Relaxed structures: amorphous Nb37Ga7Te56 oxide

A learned potential made each cell by melting and quenching, and DFT then relaxed it at 0 K.

A cell of the glass, with its volume free (Ga2Nb12O69Te18), relaxed in r2SCAN+rVV10:
101
Lattice="11.3834 0 0 0 11.3834 0 0 0 11.3834" pbc="T T T"
Nb 8.848 0.175 0.138
O 10.474 1.27 0.129
O 1.175 2.883 0.139
O 3.068 9.148 0.102
O 1.087 5.463 0.369
O 2.662 0.576 0.481
O 10.526 7.43 0.542
O 3.954 3.559 0.661
Te 1.024 7.329 0.706
O 5.394 5.978 0.84
Nb 0.795 0.962 0.876
O 9.046 10.012 0.919
O 5.835 9.246 0.956
Nb 8.652 3.496 1.575
Te 4.049 9.644 1.621
Te 4.886 2.196 1.673
O 6.388 3.331 1.748
Te 1.015 3.956 1.654
O 10.463 4.015 1.666
O 8.405 1.597 1.798
O 7.912 5.276 1.823
O 0.368 10.801 2.009
O 0.848 1.971 2.462
Te 6.144 5.596 2.489
O 3.709 8.064 2.565
O 0.697 6.552 2.9
O 6.658 7.382 2.929
Te 8.369 8.326 3.021
O 4.062 2.59 3.309
O 9.599 11.348 3.533
O 6.881 11.337 3.618
O 8.643 3.258 3.655
O 10.523 8.837 3.657
O 1.807 9.468 3.674
O 9.165 6.797 3.772
Te 0.03 10.514 3.847
Nb 8.264 1.182 3.904
O 4.998 9.429 4.158
Nb 11.083 6.887 4.345
O 6.461 2.347 4.505
Nb 3.191 8.594 4.558
O 7.815 9.034 4.731
O 10.744 2.292 4.874
O 10.936 5.132 4.959
Ga 9.691 3.796 5.101
O 3.638 6.831 5.089
O 1.628 0.877 5.173
Nb 4.877 2.48 5.279
Te 1.131 2.71 5.328
Te 6.266 10.202 5.305
O 4.238 0.623 5.496
O 4.503 4.312 5.514
O 1.03 7.68 5.591
O 8.427 1.01 5.828
O 3.236 9.685 6.049
O 7.645 6.325 6.182
O 9.992 7.603 6.459
O 6.224 8.693 6.609
Te 2.806 0.196 6.718
Nb 3.836 5.798 6.683
O 8.962 4.02 6.762
O 3.006 2.349 6.923
Te 7.079 4.668 6.855
Nb 8.013 8.102 6.983
O 5.818 2.268 7.067
O 0.546 2.849 7.132
O 8.675 9.916 7.148
O 2.372 4.828 7.221
Te 0.239 7.735 7.459
Nb 8.792 0.389 7.647
O 0.42 9.579 7.565
O 5.408 5.635 7.673
O 3.19 7.298 7.816
O 10.584 0.454 7.878
O 4.22 0.33 8.275
O 6.816 11.317 8.31
Te 2.06 3.224 8.493
Te 5.744 1.422 8.748
O 8.264 2.048 8.694
O 7.912 7.599 8.704
O 7.525 4.613 8.761
O 2.774 9.648 8.957
Ga 10.974 10.366 9.141
O 2.054 1.327 9.187
Te 9.184 3.714 9.212
O 3.98 3.456 9.254
O 10.389 8.434 9.306
Nb 3.292 7.886 9.577
O 9.819 5.752 9.726
O 9.212 10.922 9.723
O 5.088 8.354 9.838
Nb 2.757 11.182 10.045
O 1.463 7.528 10.218
O 3.594 5.972 10.315
Te 9.221 7.389 10.387
Te 6.233 9.855 10.53
O 0.84 10.785 10.479
Te 4.848 4.649 10.586
O 4.712 10.999 10.589
O 8.517 3.484 11.027
O 6.979 0.308 11.226

A cell of the glass, with its volume free (Ga2Nb12O69Te18), relaxed in r2SCAN+rVV10:
101
Lattice="11.6394 0 0 0 11.6394 0 0 0 11.6394" pbc="T T T"
Nb 11.078 4.681 0.019
O 1.106 5.484 0.036
O 4.828 10.276 0.003
O 5.596 7.295 0.093
O 2.611 0.94 0.295
Te 4.256 8.072 1.181
O 0.203 8.497 1.231
O 11.424 3.068 1.264
Te 7.348 7.081 1.29
Te 9.959 1.633 1.448
Te 4.918 3.898 1.385
O 6.239 5.153 1.711
O 10.571 5.369 1.748
Te 3.167 11.316 1.788
O 4.686 0.75 1.915
Te 10.245 9.302 1.968
O 11.348 0.555 2.117
O 3.795 6.47 2.141
O 9.067 7.895 2.259
O 6.263 8.368 2.285
O 8.714 0.49 2.531
O 6.251 2.753 2.607
O 9.516 2.981 2.799
O 1.368 5.286 2.95
O 2.307 0.722 3.139
Nb 11.411 4.229 3.066
O 4.127 10.123 3.26
Ga 5.641 1.177 3.491
Ga 7.805 3.219 3.526
Te 2.277 6.825 3.572
O 10.93 9.306 3.687
O 6.573 11.132 3.708
O 0.604 2.624 3.869
Te 0.604 0.766 4.043
Nb 5.518 9.317 4.17
Te 8.328 0.056 4.454
O 7.962 4.71 4.542
O 4.701 7.689 4.474
O 7.402 1.711 4.591
O 10.668 4.802 4.619
O 3.218 5.614 4.704
O 7.345 8.701 4.817
O 4.486 1.511 4.866
O 0.897 7.139 5.001
Te 5.15 5.671 5.07
O 10.022 1.406 5.331
O 9.816 7.149 5.407
O 0.971 9.994 5.546
Nb 11.321 8.469 5.557
O 1.713 0.914 5.808
Nb 9.191 5.19 5.913
O 5.13 10.108 5.874
O 4.675 4.096 6.112
O 9.641 9.487 6.207
Nb 8.291 8.225 6.31
O 7.486 11.547 6.519
Nb 3.852 1.874 6.562
O 7.844 6.323 6.692
O 9.226 3.558 6.787
O 5.002 6.508 6.778
Te 1.341 11.108 7.065
Te 10.003 1.672 7.192
O 11.185 0.033 7.32
O 2.543 3.046 7.305
O 3.481 0.242 7.413
O 11.618 8.29 7.428
Te 6.068 10.743 7.401
O 6.905 9.015 7.502
O 11.59 2.679 7.572
O 5.354 1.982 7.733
Te 3.643 5.333 7.657
O 10.439 5.893 7.667
O 8.884 7.905 8.717
O 4.844 4.383 8.816
Nb 1.311 2.873 8.921
Nb 10.837 7.216 8.853
O 3.694 6.676 9.09
O 2.077 4.639 9.267
O 1.289 0.946 9.354
O 7.291 3.13 9.424
Nb 5.428 2.739 9.543
Te 8.598 4.532 9.64
O 1.026 7.228 9.698
Te 7.235 7.937 9.714
O 3.368 2.262 9.77
O 7.047 10.092 9.866
O 5.684 0.76 10.086
Te 2.934 0.355 10.158
O 10.873 8.901 10.231
O 0.096 3.364 10.252
O 7.447 5.893 10.272
O 10.354 5.989 10.384
Nb 2.699 5.935 10.577
O 1.674 10.277 10.722
Nb 0.852 8.694 11.014
O 9.166 3.864 11.303
Te 6.418 11.17 11.302
O 5.609 3.057 11.494
O 2.775 7.728 11.525
O 8.025 8.258 11.46
O 3.901 5.012 11.554

A cell of the glass, with its volume free (Ga2Nb12O69Te18), relaxed in r2SCAN+rVV10:
101
Lattice="11.5235 0 0 0 11.5235 0 0 0 11.5235" pbc="T T T"
O 9.459 2.203 0.243
Nb 3.601 8.83 0.177
Nb 10.08 3.887 0.271
O 8.002 9.305 0.28
O 10.772 5.842 0.37
O 5.612 4.437 0.701
O 3.631 10.812 0.711
O 10.822 8.638 0.785
Nb 1.853 3.409 0.96
Te 7.132 5.721 1.032
O 3.876 2.483 1.223
O 2.133 8.67 1.245
Te 5.79 2.557 1.439
O 1.728 1.558 1.538
Te 11.026 0.489 1.577
O 8.693 7.122 1.647
O 0.116 3.736 1.75
O 4.982 8.403 1.65
O 9.504 10.912 1.713
Nb 9.003 8.934 1.862
Nb 3.365 0.545 2.009
O 8.997 4.269 2.037
O 2.611 4.7 2.091
O 0.696 10.676 2.208
O 5.193 0.847 2.443
O 0.987 6.862 2.646
Nb 0.691 8.778 2.712
O 7.493 9.37 3.049
O 6.118 3.219 3.178
Te 5.584 9.277 3.242
O 10.598 1.194 3.268
Te 9.888 5.363 3.296
O 10.415 8.771 3.286
O 2.962 11.262 3.632
Te 1.656 5.416 3.666
O 1.492 2.509 4.112
O 8.41 5.99 4.281
O 1.613 9.074 4.299
O 3.151 6.285 4.353
O 5.753 7.811 4.384
O 10.204 3.992 4.527
O 7.112 0.706 4.619
Ga 11.113 2.422 4.564
Te 6.476 5.6 4.79
Te 8.842 11.424 4.847
O 4.213 2.324 4.973
Nb 6.087 2.293 5.039
O 0.293 6.261 5.269
Nb 2.738 10.301 5.38
O 7.048 3.859 5.478
O 4.443 9.871 5.458
O 9.535 1.446 5.693
Nb 2.398 2.414 5.709
O 2.405 4.285 6.087
O 4.912 5.136 6.14
O 2.573 0.478 6.204
O 0.348 2.278 6.29
O 7.076 6.584 6.333
O 8.445 10.386 6.385
Te 3.3 5.997 6.525
O 10.164 8.272 6.573
Nb 10.783 6.458 6.74
Te 6.243 8.279 6.796
O 11.076 10.972 6.792
O 6.034 1.879 6.904
O 2.227 9.496 7.118
Ga 10.674 1.251 7.317
O 9.486 5.163 7.313
O 4.619 7.617 7.381
Te 9.97 9.768 7.713
O 2.658 2.344 7.806
O 0.39 6.511 8.096
O 9.095 0.87 8.399
O 7.613 3.466 8.512
O 3.219 5.405 8.5
O 7.131 7.97 8.474
Te 1.896 8.511 8.681
Te 2.882 0.671 8.76
Nb 6.124 2.249 8.768
O 0.103 1.61 8.904
O 0.163 9.268 8.883
O 4.715 0.72 8.965
Te 8.5 5.078 8.986
Te 1.133 3.157 9.208
O 4.965 3.42 9.427
O 7.667 10.384 9.45
O 10.004 4.213 9.741
O 9.395 7.523 10.014
O 2.655 9.619 10.04
Te 8.644 0.331 10.139
Te 4.142 5.373 10.149
O 7.076 1.374 10.244
O 2.354 1.916 10.19
Nb 7.045 8.66 10.298
O 5.352 9.191 10.555
O 2.673 4.445 10.899
O 3.424 7.116 10.859
Te 11.039 7.376 10.883
O 0.424 3.279 11.019
O 6.677 6.869 11.125
O 8.197 4.738 11.307

A cell of the glass, with its volume free (Ga3Nb11O68Te18), relaxed in r2SCAN+rVV10:
100
Lattice="11.6568 0 0 0 11.6568 0 0 0 11.6568" pbc="T T T"
O 3.897 0.515 0.124
O 0.661 9.565 0.144
O 7.556 9.679 0.074
Nb 3.4 2.431 0.199
O 1.586 2.401 0.257
O 9.295 5.465 0.687
Ga 0.102 1.687 1.126
O 10.346 2.945 1.167
O 7.618 3.549 1.216
Te 8.214 8.792 1.569
O 10.035 9.884 1.556
O 5.14 10.412 1.665
O 5.692 5.081 1.794
O 6.44 7.91 1.848
O 4.111 2.535 1.964
O 0.357 0.102 2.134
Nb 6.081 2.724 2.105
Nb 9.21 4.065 2.122
Nb 3.912 8.898 2.097
O 2.23 9.48 2.131
Nb 0.071 9.605 2.109
O 6.578 1.002 2.214
O 3.715 6.989 2.217
O 11.427 7.803 2.749
Ga 6.721 6.335 2.79
O 7.84 10.164 2.828
O 0.741 2.371 2.89
O 10.805 4.869 3.047
O 8.481 5.827 3.142
O 1.818 5.432 3.268
O 8.556 2.942 3.562
Ga 0.688 4.03 3.613
Te 3.581 5.812 3.725
O 5.955 3.454 3.814
Nb 10.242 6.715 3.829
O 4.361 9.198 3.82
Te 6.41 11 3.822
Te 0.42 0.579 4.04
O 0.04 10.267 3.999
O 10.321 1.155 4.333
O 5.924 6.826 4.384
O 9.241 8.165 4.387
O 7.759 0.342 4.683
O 3.377 7.148 5.036
Nb 8.685 1.961 5.207
O 6.568 9.524 5.184
O 5.015 0.565 5.433
O 0.841 3.724 5.426
O 10.929 6.143 5.397
Te 5.133 2.805 5.509
Nb 5.15 8.182 5.452
O 9.691 3.635 5.81
O 6.935 2.539 6.022
Te 9.033 9.414 6.034
O 5.241 4.622 6.337
O 11.317 11.509 6.513
O 4.219 9.69 6.553
Te 11.219 4.27 6.669
O 8.12 7.887 6.687
O 2.277 11.619 6.768
O 10.69 8.888 6.896
Te 0.773 10.032 6.881
Nb 4.083 11.482 6.921
O 9.163 1.263 6.973
O 5.304 7.401 7.155
O 4.472 2.173 7.372
O 11.611 2.521 7.627
Nb 5.333 5.576 7.923
O 8.441 10.224 7.865
O 7.278 5.698 7.984
Te 8.901 6.616 8.04
O 3.317 5.71 8.076
Te 10.58 1.044 8.169
O 4.699 0.059 8.748
O 0.818 10.274 8.736
O 0.532 6.079 8.987
Te 5.26 2.021 9.08
O 5.409 4.126 9.202
O 8.465 7.849 9.382
Te 4.466 8.497 9.434
O 9.569 2.341 9.488
O 6.221 9.454 9.513
O 9.35 5.331 9.63
Te 2.234 5.733 9.637
Nb 8.158 9.78 9.619
O 5.249 6.822 9.765
O 3.606 2.332 9.89
O 8.182 0.072 10.111
O 2.664 7.526 10.119
Te 11.649 8.832 10.22
O 10.043 9.806 10.206
Te 10.607 5.503 10.99
Te 9.046 1.468 11.082
O 10.711 7.361 11.31
O 4.283 9.318 11.271
O 10.745 0.759 11.412
Te 5.624 4.821 11.486
Te 5.351 10.962 11.549
O 5.652 2.874 11.647
O 3.762 4.517 11.634

A cell of the glass, with its volume free (Ga2Nb12O69Te18), relaxed in r2SCAN+rVV10:
101
Lattice="11.4387 0 0 0 11.4387 0 0 0 11.4387" pbc="T T T"
O 9.779 0.226 0.095
Te 4.755 7.853 0.085
Te 8.193 3.853 0.183
O 6.707 7.223 0.239
O 7.1 11.033 0.405
O 0.566 1.687 0.749
Te 1.711 7.01 0.778
O 3.767 6.484 0.933
O 2.625 10.999 0.893
Te 8.379 7.659 0.978
Te 11.302 11.408 1.157
O 9.997 3.682 1.28
Te 4.025 2.08 1.41
O 7.612 4.726 1.762
O 5.094 0.733 2.151
Nb 11.327 2.892 2.243
O 7.666 8.93 2.219
Nb 6.471 10.812 2.238
O 4.916 3.402 2.415
O 10.396 0.939 2.548
O 2.108 8.613 2.613
O 1.027 4.451 2.672
O 5.288 9.493 2.727
Ga 6.656 3.747 2.987
O 1.427 1.693 3.306
O 5.056 6.955 3.36
O 11.294 6.819 3.462
Te 2.547 10.157 3.463
O 7.692 2.415 3.649
Ga 6.454 8.115 3.623
O 7.377 11.288 3.716
O 0.668 10.626 3.768
O 10.714 2.807 4.043
O 8.002 7.057 3.992
O 2.475 6.279 4.141
Nb 0.078 0.97 4.436
Te 0.905 5.288 4.395
Te 4.363 5.556 4.36
O 6.45 4.806 4.505
Te 10.708 8.049 4.814
Te 8.402 5.54 5.057
O 9.739 0.374 5.202
Nb 7.91 1.367 5.179
O 6.384 9.004 5.228
O 2.645 9.765 5.354
O 1.94 3.766 5.471
Te 2.991 2.227 5.586
O 9.925 6.661 5.809
O 0.832 7.807 5.836
O 1.176 1.264 5.942
O 6.134 1.742 5.954
O 4.549 6.414 6.031
O 4.317 3.63 6.21
O 8.642 2.598 6.367
O 11.279 10.067 6.474
O 7.773 11.269 6.625
O 7.577 5.873 6.692
Nb 6.822 9.418 6.908
Te 6.044 3.42 6.979
O 8.664 9.011 7.009
Nb 1.738 9.242 6.985
Nb 9.673 10.775 7.054
O 5.183 10.606 7.307
O 3.149 1.708 7.453
O 3.2 8.292 7.636
O 10.215 0.987 7.767
O 5.977 7.948 7.805
O 9.81 4.67 7.897
Nb 4.444 6.837 7.914
O 1.949 10.793 8.092
O 5.355 5.072 8.336
O 2.707 5.784 8.258
Nb 9.404 2.671 8.423
Te 1.589 1.353 8.513
O 0.688 8.459 8.576
O 5.415 2.589 8.66
Te 8.423 5.67 8.719
O 7.832 3.696 9.006
Te 5.315 11.269 9.037
Te 1.229 5.033 9.095
O 9.839 7.137 9.064
O 9.714 10.179 9.085
O 2.04 3.347 9.196
O 6.915 10.206 9.206
O 8.269 1.176 9.503
O 10.675 2.899 9.613
Nb 10.758 8.543 9.783
O 4.631 6.979 9.893
O 4.237 9.983 9.923
O 2.659 0.87 9.997
Te 4.858 3.947 9.963
Nb 8.398 11.033 10.394
O 0.54 10.309 10.6
Nb 2.398 10.43 10.666
O 8.954 5.373 10.812
O 6.321 4.539 10.933
O 1.714 5.531 10.892
O 2.566 8.391 11.143
O 8.955 8.948 11.156
O 5.003 2.193 11.262
O 0.017 7.718 11.367

A cell of the glass, with its volume free (Ga2Nb12O69Te18), relaxed in r2SCAN+rVV10:
101
Lattice="11.5473 0 0 0 11.5473 0 0 0 11.5473" pbc="T T T"
Te 8.537 9.409 0.039
Nb 9.958 3.699 0.063
O 9.275 1.971 0.346
O 4.028 6.32 0.256
Te 1.544 6.425 0.309
O 0.238 3.719 0.442
O 6.777 6.299 0.841
Nb 1.484 2.243 0.956
O 2.015 7.983 1.293
O 10.958 8.926 1.322
Nb 5.02 10.186 1.261
O 5.404 8.409 1.662
Te 5.161 6.455 1.778
O 8.348 8.759 1.786
Te 1.137 9.66 1.759
O 3.279 10.271 1.775
Te 7.888 2.291 1.861
O 9.027 3.816 1.923
O 2.231 3.55 2.114
O 5.489 4.377 2.078
O 0.818 1.083 2.253
O 0.565 5.754 2.287
O 8.968 0.799 2.519
O 5.742 11.295 2.533
Ga 9.957 8.492 2.862
Te 1.381 4.651 3.557
O 4.643 2.417 3.684
O 7.427 2.776 3.687
O 0.299 8.199 3.669
O 10.012 10.147 3.744
Nb 5.769 3.906 3.83
O 0.074 3.322 3.885
O 7.129 5.503 3.934
Ga 0.213 1.483 3.987
Te 4.254 0.56 4.106
O 9.224 7.246 4.099
Te 8.967 5.372 4.177
Te 8.81 11.462 4.213
O 4.546 5.171 4.654
O 1.458 0.481 4.88
O 10.19 1 4.921
O 6.048 0.565 4.982
O 0.057 5.742 5.104
O 4.208 10.193 5.135
O 2.401 7.178 5.297
O 5.175 7.721 5.294
Te 0.512 7.532 5.399
Te 5.878 9.446 5.447
O 3.781 1.276 5.852
O 6.303 3.349 5.978
Nb 4.007 6.385 6.049
O 8.645 5.167 6.116
O 8.009 1.232 6.589
Te 2.038 0.49 6.687
Te 6.144 1.567 6.686
O 3.037 4.742 6.708
O 9.275 10.414 6.77
O 1.678 2.296 7.011
O 5.848 5.786 6.983
O 10.373 2.769 7.139
Nb 9.866 0.849 7.338
O 6.093 9.514 7.312
O 0.102 0.19 7.366
Nb 7.238 4.764 7.362
O 3.817 7.037 7.847
Te 8.795 8.978 7.879
O 0.498 6.749 8.013
Nb 2.647 3.664 8.117
Te 10.725 4.32 8.135
O 3.884 2.283 8.544
O 6.9 3.113 8.454
O 4.236 10.945 8.59
O 8.192 5.581 8.79
O 0.885 3.97 8.869
O 9.547 0.729 9.047
O 10.351 8.937 8.958
O 7.804 9.957 9.125
Te 0.707 8.079 9.239
O 6.103 0.616 9.286
Nb 5.72 10.098 9.349
O 2.124 0.449 9.398
O 3.395 4.861 9.411
O 9.967 3.551 9.665
Nb 4.258 6.579 9.681
O 5.043 8.439 9.826
O 5.928 5.861 9.859
Nb 4.079 0.98 9.977
Te 7.115 2.173 10.143
Te 0.475 11.456 10.085
O 2.383 7.297 10.223
O 8.206 7.793 10.63
O 5.352 2.339 10.832
Nb 7.741 5.893 10.773
O 0.006 7.16 10.817
O 7.61 3.934 11.015
O 4.55 10.936 11.026
O 0.243 1.419 11.11
O 6.746 10.081 11.418
O 2.967 1.664 11.542
O 9.473 5.566 11.54
O 1.254 10.308 11.466
